Relaxed point defects in BaSr2O3 (P-3m1)

Each is one defect in a periodic cell, named by the atoms that it adds and removes. Nearby atoms may have rearranged, and its site needn't be the most stable one. Unless it was free, the lattice is the bulk crystal's, which may come from another functional.

F in place of one O atom (Ba9FO26Sr18, charge +1), relaxed in r2SCAN:
54
Lattice="-11.1941 0 0 -5.5971 -9.6944 0 -5.5971 3.2315 9.1947" pbc="T T T"
Ba -11.198 -6.459 0.001
Ba -13.054 -3.239 0
Ba -9.333 -3.235 0.001
Ba -5.599 -3.273 0.067
Ba -7.495 0.019 0.067
Ba -3.7 0.017 0.069
O -14.9 -8.631 1.643
O -7.489 -8.632 1.643
O -5.596 -5.358 1.648
O -11.195 -8.634 1.666
O -13.067 -5.391 1.685
O -9.322 -5.391 1.683
O -11.193 -2.148 1.683
O -7.449 -2.145 1.666
O -3.744 -2.149 1.666
Sr -16.793 -7.544 3.132
Sr -13.053 -7.523 3.14
Sr -9.338 -7.523 3.139
Sr -14.905 -4.311 3.139
Sr -11.194 -4.31 3.146
Sr -7.484 -4.31 3.137
Sr -13.048 -1.092 3.135
Sr -9.342 -1.093 3.138
Sr -5.597 -1.077 3.151
O -18.635 -6.477 4.603
O -14.95 -6.478 4.603
O -11.195 -6.472 4.6
O -16.792 -3.24 4.604
O -13.065 -3.227 4.599
O -9.322 -3.227 4.601
O -14.92 0 4.606
O -11.195 0.022 4.608
O -7.467 0 4.604
Sr -16.792 -5.308 6.009
Sr -13.13 1.037 6.009
Sr -9.258 1.035 6.007
Sr -13.069 -5.39 6.062
Sr -9.323 -5.391 6.062
Sr -14.924 -2.16 6.063
Sr -11.196 -2.152 6.066
Sr -7.465 -2.158 6.065
Sr -5.598 1.076 6.062
F -11.193 2.15 7.435
O -18.635 -4.342 7.518
O -14.951 -4.342 7.521
O -11.194 -4.314 7.524
O -16.788 -1.08 7.512
O -13.046 -1.043 7.518
O -9.343 -1.043 7.518
O -14.888 2.149 7.519
O -7.501 2.146 7.518
Ba -13.066 -3.227 9.177
Ba -9.322 -3.227 9.177
Ba -5.598 3.221 9.181
